Relaxed structures from a DFT study of Be on Ga's site at the Ga core of the 90° Shockley partial in GaAs (F-43m)

They can include metastable forms and reference structures, such as a clean host or a free molecule. Learned potentials proposed many of the starting structures, and made any amorphous part.

The defect in the dipole's cell (As288BeGa287, charge -1), relaxed in r2SCAN:
576
Lattice="19.6274 -19.6999 0.0151 21.968 19.6999 -0.0305 0 0 16.0337" pbc="T T T"
Ga 22.726 -15.997 0.009
As 15.68 -13.525 0.01
As 22.624 -13.539 0.007
Ga 18.003 -12.7 0.011
As 10.984 -10.242 0.02
As 17.969 -10.242 0.006
Ga 20.289 -9.427 0.006
As 20.321 -6.971 0.005
As 27.2 -6.992 -0.001
Ga 22.637 -6.152 0.002
Ga 29.503 -6.204 0.019
Ga 8.602 -6.107 0.012
As 8.527 -3.653 0.009
As 22.758 -3.692 -0.001
As 29.559 -3.745 0.012
Ga 3.814 -2.866 0.013
Ga 25.076 -2.865 -0.007
As 18.525 -0.434 -0.007
Ga 1.107 0.417 0.021
As 35.445 2.831 0.003
As 21.138 2.866 -0.005
Ga 16.637 3.738 -0.007
Ga 23.465 3.705 -0.007
Ga 37.758 3.718 -0.013
As 30.602 6.111 0.03
As 16.709 6.177 0.004
As 23.58 6.161 -0.003
Ga 19 6.985 -0.003
Ga 25.909 6.978 0.001
Ga 32.94 6.971 -0.001
As 12.133 9.404 -0.013
As 19.022 9.434 0.002
As 25.947 9.439 -0.002
Ga 14.428 10.2 0.025
Ga 21.318 10.263 -0.006
Ga 28.274 10.267 0.009
As 21.279 12.719 -0.01
As 28.25 12.729 -0.007
Ga 16.685 13.463 -0.009
Ga 23.583 13.544 -0.013
As 23.473 16 -0.022
Ga 18.847 16.8 -0.02
As 3.448 -0.415 0.076
Ga 7.92 0.39 0.052
Ga 30.584 3.625 0.085
As 14.402 12.641 0.068
Ga 31.869 -3.016 0.215
Ga 13.919 0.569 0.207
As 32.426 -0.626 0.723
Ga 11.678 0.589 1.273
As 34.72 -0.614 1.742
As 12.25 -3.564 1.844
Ga 12.188 -6.041 1.935
Ga 14.711 -2.824 1.926
As 28.788 -0.475 1.949
Ga 24.318 0.424 1.932
As 10.977 2.91 1.888
Ga 8.707 7.004 1.943
As 16.982 -16.812 2.011
Ga 19.289 -15.981 2.015
As 19.171 -13.529 2.011
As 26.047 -13.51 1.987
Ga 14.474 -12.732 2.015
Ga 21.478 -12.712 2.009
As 14.467 -10.252 2.007
As 21.44 -10.258 2.006
As 28.306 -10.263 1.988
Ga 30.615 -9.515 2.001
Ga 9.82 -9.379 2.028
Ga 16.8 -9.412 2.009
Ga 23.741 -9.433 2.006
As 30.604 -7.085 2.008
As 23.768 -6.981 2.005
As 9.834 -6.891 2.014
As 16.833 -6.945 2.005
Ga 26.071 -6.176 2.001
Ga 19.171 -6.144 2.011
As 5.033 -3.667 2.023
As 19.288 -3.686 2.002
As 26.163 -3.718 1.998
Ga 35.103 -3.034 2.008
Ga 21.625 -2.86 1.996
Ga 28.466 -2.933 2.013
As 21.966 -0.411 1.982
Ga 17.497 0.401 2.023
Ga 39.271 0.435 1.971
As 4.24 2.87 1.998
As 17.715 2.863 2.001
As 24.633 2.872 1.986
Ga 34.155 3.582 2.008
Ga 6.497 3.748 1.958
Ga 20.014 3.694 2.002
Ga 27.004 3.672 1.997
Ga 13.219 3.799 1.96
As 27.087 6.141 2
As 34.102 6.082 1.994
As 13.272 6.223 1.998
As 20.127 6.151 2.002
Ga 15.573 6.976 2.008
Ga 22.432 6.986 2.002
Ga 29.435 6.95 2.04
As 15.58 9.414 2.025
As 22.471 9.445 2.001
As 29.464 9.436 2.014
Ga 17.868 10.237 2.007
Ga 24.786 10.273 2.001
As 17.83 12.686 2.007
As 24.762 12.734 1.995
Ga 20.114 13.523 1.996
Ga 27.082 13.572 2
As 20.003 15.978 1.983
Ga 22.284 16.817 1.98
As 21.956 19.275 1.985
Ga 32.888 -6.305 2.115
Ga 7.362 -2.794 2.055
As 15.209 -0.406 2.052
Ga 4.654 0.42 2.063
As 31.707 2.775 2.137
As 32.852 -3.873 2.239
As 7.036 -0.341 2.198
Ga 31.031 0.4 2.453
As 11.761 -0.363 3.622
Ga 11.209 -2.753 3.905
As 38.073 -0.427 3.914
Ga 27.641 0.406 3.903
Ga 35.691 0.419 3.88
Ga 9.867 3.788 3.915
As 9.849 6.223 3.939
As 20.441 -16.822 4.017
Ga 22.735 -15.995 4.02
As 15.677 -13.537 4.014
As 22.62 -13.544 4.014
Ga 18 -12.708 4.013
Ga 24.912 -12.725 4.006
As 10.983 -10.255 4.026
As 24.865 -10.277 4.007
As 17.969 -10.25 4.009
Ga 27.161 -9.482 3.997
Ga 13.308 -9.377 4.005
Ga 20.29 -9.436 4.01
As 20.325 -6.98 4.008
As 27.157 -7.047 4.005
As 13.327 -6.892 3.981
Ga 29.466 -6.338 4.011
Ga 22.637 -6.153 4.006
Ga 15.686 -6.1 4.017
Ga 8.68 -5.997 4.025
As 29.457 -3.921 4.001
As 36.234 -3.768 4.031
As 22.752 -3.697 3.999
As 15.774 -3.637 4.015
As 8.707 -3.491 4.03
Ga 3.79 -2.877 4.016
Ga 18.156 -2.854 4.013
Ga 25.066 -2.877 3.997
As 3.445 -0.422 4.016
As 25.343 -0.423 3.973
Ga 1.128 0.423 3.994
Ga 14.06 0.384 4.039
Ga 20.866 0.416 4.022
As 28.146 2.83 4.024
As 14.288 2.862 3.955
As 21.152 2.869 4.002
As 35.415 2.862 3.996
As 7.579 2.993 3.987
Ga 16.581 3.675 3.999
Ga 23.482 3.701 3.995
Ga 37.755 3.706 3.978
As 16.681 6.133 4.011
As 23.595 6.164 4
Ga 12.14 7.005 3.999
Ga 18.979 6.957 4.005
Ga 25.924 6.99 4.001
Ga 32.941 6.954 4.008
As 12.129 9.435 4.008
As 19.01 9.411 4.007
As 25.97 9.46 4.001
Ga 14.438 10.189 4.037
Ga 21.306 10.25 4.005
Ga 28.302 10.306 4.009
As 21.271 12.706 4
As 28.309 12.789 3.999
Ga 16.686 13.48 4.019
Ga 23.573 13.533 3.996
As 23.458 15.988 3.986
Ga 18.849 16.82 3.98
As 18.52 -0.408 4.072
Ga 30.567 3.616 4.132
As 30.596 6.102 4.073
As 14.421 12.62 4.078
Ga 31.666 -3.044 4.243
Ga 8.076 0.602 4.286
As 31.151 -0.639 4.77
Ga 10.317 0.589 5.322
As 28.848 -0.623 5.763
As 34.775 -0.478 5.927
Ga 39.25 0.423 5.928
As 10.943 2.916 5.902
As 16.96 -16.821 6.016
Ga 19.273 -15.991 6.02
As 19.16 -13.535 6.021
As 26.046 -13.508 6.024
Ga 14.51 -12.693 6.019
Ga 21.471 -12.721 6.02
As 21.43 -10.266 6.018
As 28.309 -10.266 6.001
As 14.486 -10.228 6.006
Ga 30.611 -9.492 6.029
Ga 9.82 -9.386 6.03
Ga 16.819 -9.415 6.015
Ga 23.732 -9.444 6.009
As 30.603 -7.059 6.038
As 16.854 -6.958 6.01
As 23.753 -6.994 6.013
As 9.831 -6.897 6.029
Ga 26.057 -6.205 6.011
Ga 19.187 -6.149 6.013
Ga 12.183 -6.048 6.008
As 26.121 -3.757 6.011
As 5.002 -3.698 6.015
As 19.313 -3.695 6.009
As 12.233 -3.563 6.008
Ga 28.42 -3.027 5.986
Ga 21.646 -2.866 6.009
Ga 35.076 -2.943 6.018
Ga 7.314 -2.814 6.013
As 21.985 -0.418 6.018
Ga 24.3 0.437 5.998
As 4.237 2.875 6.012
As 17.695 2.861 6.012
As 24.618 2.883 6.008
Ga 13.236 3.702 5.97
Ga 20.01 3.683 6.005
Ga 26.973 3.7 6.002
Ga 34.234 3.697 6.038
Ga 6.504 3.751 6.017
As 20.122 6.144 6.009
As 13.258 6.154 5.99
As 27.076 6.161 6.014
As 34.155 6.159 6.011
Ga 8.713 6.993 5.961
Ga 15.554 6.951 6.017
Ga 22.431 6.975 6.004
Ga 29.42 6.978 6.049
As 15.574 9.396 6.038
As 22.468 9.434 6.006
As 29.458 9.454 6.023
Ga 17.867 10.218 6.011
Ga 24.783 10.258 6.005
As 17.838 12.665 6.01
As 24.751 12.717 5.999
Ga 20.115 13.529 6.002
Ga 27.069 13.548 5.997
As 20.005 15.988 5.989
Ga 22.289 16.827 5.989
As 21.974 19.287 5.964
Ga 32.897 -6.294 6.092
Ga 14.648 -2.785 6.057
As 6.753 -0.404 6.093
Ga 4.474 0.411 6.054
Ga 17.325 0.412 6.072
As 32.865 -3.859 6.172
As 14.932 -0.334 6.196
As 31.907 2.827 6.152
Ga 32.547 0.445 6.459
As 10.205 -0.392 7.636
Ga 10.828 -2.779 7.926
As 25.502 -0.422 7.94
Ga 27.893 0.418 7.899
Ga 35.928 0.395 7.883
Ga 9.879 3.762 7.924
As 20.432 -16.823 8.026
Ga 22.726 -15.997 8.026
As 15.68 -13.525 8.028
As 22.625 -13.539 8.023
Ga 18.003 -12.7 8.029
Ga 24.908 -12.682 8.015
As 10.982 -10.245 8.039
As 17.967 -10.24 8.029
As 24.878 -10.237 8.015
Ga 13.318 -9.405 8.016
Ga 20.289 -9.429 8.023
Ga 27.183 -9.442 8.004
As 20.322 -6.972 8.025
As 27.2 -6.993 8.016
As 13.357 -6.936 7.994
Ga 22.638 -6.152 8.02
Ga 29.503 -6.205 8.035
Ga 8.601 -6.112 8.037
Ga 15.709 -6.131 8.022
As 36.226 -3.794 8.005
As 8.509 -3.657 8.036
As 15.827 -3.678 8.028
As 22.756 -3.691 8.022
As 29.559 -3.746 8.029
Ga 3.814 -2.866 8.032
Ga 18.186 -2.873 8.022
Ga 25.075 -2.865 8.012
As 18.531 -0.426 8.021
As 38.224 -0.434 7.965
Ga 1.107 0.417 8.038
Ga 20.848 0.417 8.002
As 35.445 2.831 8.021
As 7.633 2.874 7.998
As 21.14 2.868 8.014
As 28.183 2.858 7.983
As 14.36 2.992 8.009
Ga 16.641 3.742 8.019
Ga 23.468 3.706 8.011
Ga 37.758 3.718 8.005
As 30.602 6.109 8.048
As 9.843 6.198 7.961
As 16.71 6.18 8.023
As 23.581 6.162 8.015
Ga 12.142 6.968 7.994
Ga 19.002 6.987 8.015
Ga 25.909 6.978 8.019
Ga 32.939 6.967 8.017
As 12.134 9.402 8.004
As 19.022 9.435 8.019
As 25.947 9.439 8.015
Ga 14.429 10.199 8.043
Ga 21.318 10.264 8.011
Ga 28.273 10.265 8.028
As 21.28 12.72 8.007
As 28.249 12.729 8.011
Ga 16.686 13.462 8.007
Ga 23.583 13.545 8.005
As 23.474 16 7.995
Ga 18.848 16.8 7.996
As 3.447 -0.415 8.093
Ga 7.915 0.391 8.073
Ga 30.584 3.624 8.102
As 14.403 12.64 8.085
Ga 31.868 -3.017 8.232
Ga 13.894 0.606 8.292
As 32.426 -0.626 8.74
Ga 11.65 0.596 9.328
As 34.72 -0.614 9.759
As 12.252 -3.562 9.882
As 10.973 2.922 9.911
As 16.982 -16.812 10.028
Ga 19.289 -15.981 10.032
As 19.171 -13.529 10.029
As 26.047 -13.509 10.004
Ga 14.474 -12.732 10.034
Ga 21.478 -12.713 10.026
As 14.467 -10.251 10.029
As 21.44 -10.258 10.024
As 28.306 -10.262 10.004
Ga 30.616 -9.514 10.018
Ga 9.819 -9.379 10.049
Ga 16.8 -9.412 10.037
Ga 23.742 -9.433 10.023
As 30.605 -7.085 10.024
As 23.768 -6.981 10.022
As 9.833 -6.891 10.036
Ga 26.072 -6.177 10.018
Ga 19.171 -6.144 10.03
Ga 12.187 -6.039 9.97
As 5.031 -3.667 10.044
As 19.288 -3.686 10.049
As 26.163 -3.718 10.015
Ga 35.103 -3.034 10.024
Ga 21.625 -2.86 10.024
Ga 28.466 -2.933 10.03
As 28.788 -0.475 9.966
As 21.966 -0.411 10.004
Ga 24.318 0.424 9.951
Ga 39.271 0.435 9.988
As 4.24 2.87 10.015
As 17.716 2.863 10.023
As 24.633 2.872 10.005
Ga 34.155 3.582 10.026
Ga 6.496 3.749 9.976
Ga 20.015 3.694 10.022
Ga 27.004 3.671 10.015
Ga 13.219 3.801 9.996
As 27.087 6.141 10.017
As 34.102 6.082 10.013
As 13.272 6.225 10.02
As 20.127 6.151 10.02
Ga 8.706 7.005 9.961
Ga 15.574 6.976 10.028
Ga 22.433 6.986 10.02
As 15.58 9.414 10.042
As 22.471 9.445 10.018
As 29.464 9.436 10.032
Ga 17.869 10.237 10.025
Ga 24.786 10.273 10.018
As 17.83 12.686 10.024
As 24.761 12.734 10.012
Ga 20.114 13.523 10.013
Ga 27.082 13.572 10.02
As 20.003 15.978 10
Ga 22.284 16.817 9.997
As 21.956 19.274 10.001
As 16.833 -6.946 10.05
Ga 32.889 -6.305 10.131
Ga 7.359 -2.795 10.089
Ga 14.713 -2.825 10.052
As 15.21 -0.404 10.085
Ga 4.653 0.421 10.081
Ga 17.497 0.401 10.058
Ga 29.435 6.95 10.058
As 7.035 -0.34 10.219
As 31.707 2.775 10.155
As 32.852 -3.873 10.255
Ga 31.031 0.4 10.47
As 11.771 -0.371 11.651
As 38.074 -0.427 11.93
Ga 27.642 0.406 11.921
Ga 35.691 0.419 11.897
Ga 9.862 3.794 11.938
As 20.441 -16.822 12.034
Ga 22.735 -15.995 12.037
As 15.677 -13.536 12.032
As 22.62 -13.544 12.031
Ga 18.001 -12.709 12.031
Ga 24.912 -12.724 12.024
As 10.985 -10.251 12.045
As 17.971 -10.252 12.032
As 24.866 -10.277 12.024
Ga 27.161 -9.482 12.014
Ga 13.308 -9.363 12.025
Ga 20.29 -9.435 12.028
As 20.324 -6.979 12.028
As 27.157 -7.047 12.022
As 13.33 -6.881 12.009
Ga 29.466 -6.337 12.028
Ga 22.636 -6.153 12.024
Ga 8.68 -5.992 12.05
Ga 15.68 -6.042 12.049
As 29.458 -3.921 12.018
As 36.234 -3.768 12.048
As 22.754 -3.698 12.021
Ga 3.788 -2.878 12.036
Ga 18.099 -2.86 12.046
Ga 25.067 -2.877 12.015
Ga 11.243 -2.765 11.976
As 3.444 -0.422 12.033
As 25.344 -0.423 11.991
Ga 1.128 0.422 12.011
Ga 20.854 0.412 12.043
As 14.291 2.842 11.98
As 28.147 2.83 12.042
As 21.15 2.866 12.021
As 35.416 2.862 12.013
As 7.576 2.994 12.005
Ga 16.578 3.671 12.025
Ga 23.479 3.7 12.013
Ga 37.755 3.707 11.995
As 16.681 6.13 12.029
As 9.848 6.228 11.957
As 23.594 6.163 12.018
Ga 12.139 7.008 12.02
Ga 18.977 6.956 12.023
Ga 25.923 6.99 12.019
Ga 32.941 6.957 12.026
As 12.129 9.438 12.026
As 19.01 9.41 12.024
As 25.97 9.459 12.018
Ga 21.306 10.249 12.022
Ga 28.302 10.307 12.028
As 21.27 12.706 12.017
As 28.31 12.789 12.017
Ga 16.686 13.48 12.035
Ga 23.572 13.533 12.013
As 23.456 15.988 12.003
Ga 18.849 16.82 11.997
As 8.719 -3.489 12.054
As 18.513 -0.416 12.102
Ga 14.076 0.355 12.107
Ga 30.567 3.617 12.149
As 30.597 6.103 12.09
Ga 14.438 10.189 12.054
As 14.421 12.62 12.095
As 15.711 -3.586 12.17
Ga 31.667 -3.044 12.259
Ga 8.081 0.604 12.304
As 31.152 -0.639 12.787
Ga 10.322 0.587 13.34
As 28.849 -0.622 13.78
As 34.775 -0.478 13.944
Ga 39.25 0.423 13.945
As 10.945 2.917 13.918
As 16.96 -16.821 14.033
Ga 19.274 -15.992 14.037
As 19.161 -13.537 14.038
As 26.045 -13.507 14.041
Ga 14.51 -12.689 14.036
Ga 21.471 -12.721 14.037
As 21.431 -10.266 14.035
As 28.309 -10.264 14.018
As 14.486 -10.224 14.023
Ga 30.61 -9.489 14.047
Ga 9.825 -9.372 14.047
Ga 16.817 -9.403 14.032
Ga 23.732 -9.444 14.027
As 23.753 -6.994 14.03
As 9.846 -6.883 14.046
As 16.847 -6.95 14.027
Ga 26.057 -6.205 14.028
Ga 19.179 -6.142 14.03
Ga 12.19 -5.985 14.027
As 26.124 -3.758 14.028
As 5.003 -3.698 14.032
As 19.303 -3.69 14.026
As 12.373 -3.515 14.032
Ga 28.422 -3.027 14.002
Ga 21.635 -2.867 14.026
Ga 35.076 -2.943 14.035
Ga 7.317 -2.817 14.028
As 21.982 -0.419 14.035
Ga 24.297 0.436 14.015
As 17.689 2.839 14.029
As 4.236 2.875 14.029
As 24.618 2.882 14.025
Ga 13.239 3.699 13.986
Ga 19.999 3.674 14.021
Ga 26.972 3.701 14.019
Ga 6.503 3.751 14.035
As 20.119 6.138 14.026
As 13.258 6.153 14.007
As 27.078 6.163 14.03
As 34.156 6.16 14.028
Ga 8.712 6.995 13.98
Ga 15.554 6.952 14.034
Ga 22.428 6.972 14.021
As 22.467 9.432 14.023
As 29.462 9.458 14.039
Ga 17.866 10.218 14.028
Ga 24.782 10.257 14.022
As 17.837 12.665 14.027
As 24.75 12.716 14.016
Ga 20.115 13.529 14.019
Ga 27.068 13.548 14.014
As 20.004 15.988 14.006
Ga 22.288 16.827 14.006
As 21.974 19.287 13.981
As 30.602 -7.058 14.056
Ga 32.897 -6.293 14.109
Be 14.675 -2.785 14.077
As 6.754 -0.406 14.108
Ga 4.476 0.411 14.07
Ga 17.269 0.386 14.091
Ga 34.234 3.698 14.055
Ga 29.421 6.982 14.066
As 15.573 9.396 14.055
As 32.865 -3.858 14.189
As 14.936 -0.493 14.21
As 31.908 2.828 14.169
Ga 32.548 0.445 14.476
As 10.204 -0.403 15.643
As 15.763 -3.626 15.904
Ga 10.863 -2.795 15.876
Ga 27.893 0.418 15.915
Ga 35.928 0.395 15.9
Ga 9.88 3.76 15.94
As 20.432 -16.824 16.043
Ga 24.908 -12.682 16.033
As 24.878 -10.237 16.033
Ga 13.318 -9.393 16.03
Ga 27.183 -9.441 16.022
As 13.363 -6.927 15.999
Ga 15.702 -6.072 16.024
As 36.226 -3.794 16.022
Ga 18.129 -2.88 16.023
As 25.502 -0.422 15.955
As 38.224 -0.434 15.982
Ga 20.838 0.414 16.016
As 7.634 2.873 16.014
As 28.183 2.858 16
As 14.361 2.972 16.018
As 9.843 6.197 15.978
Ga 12.141 6.97 16.008
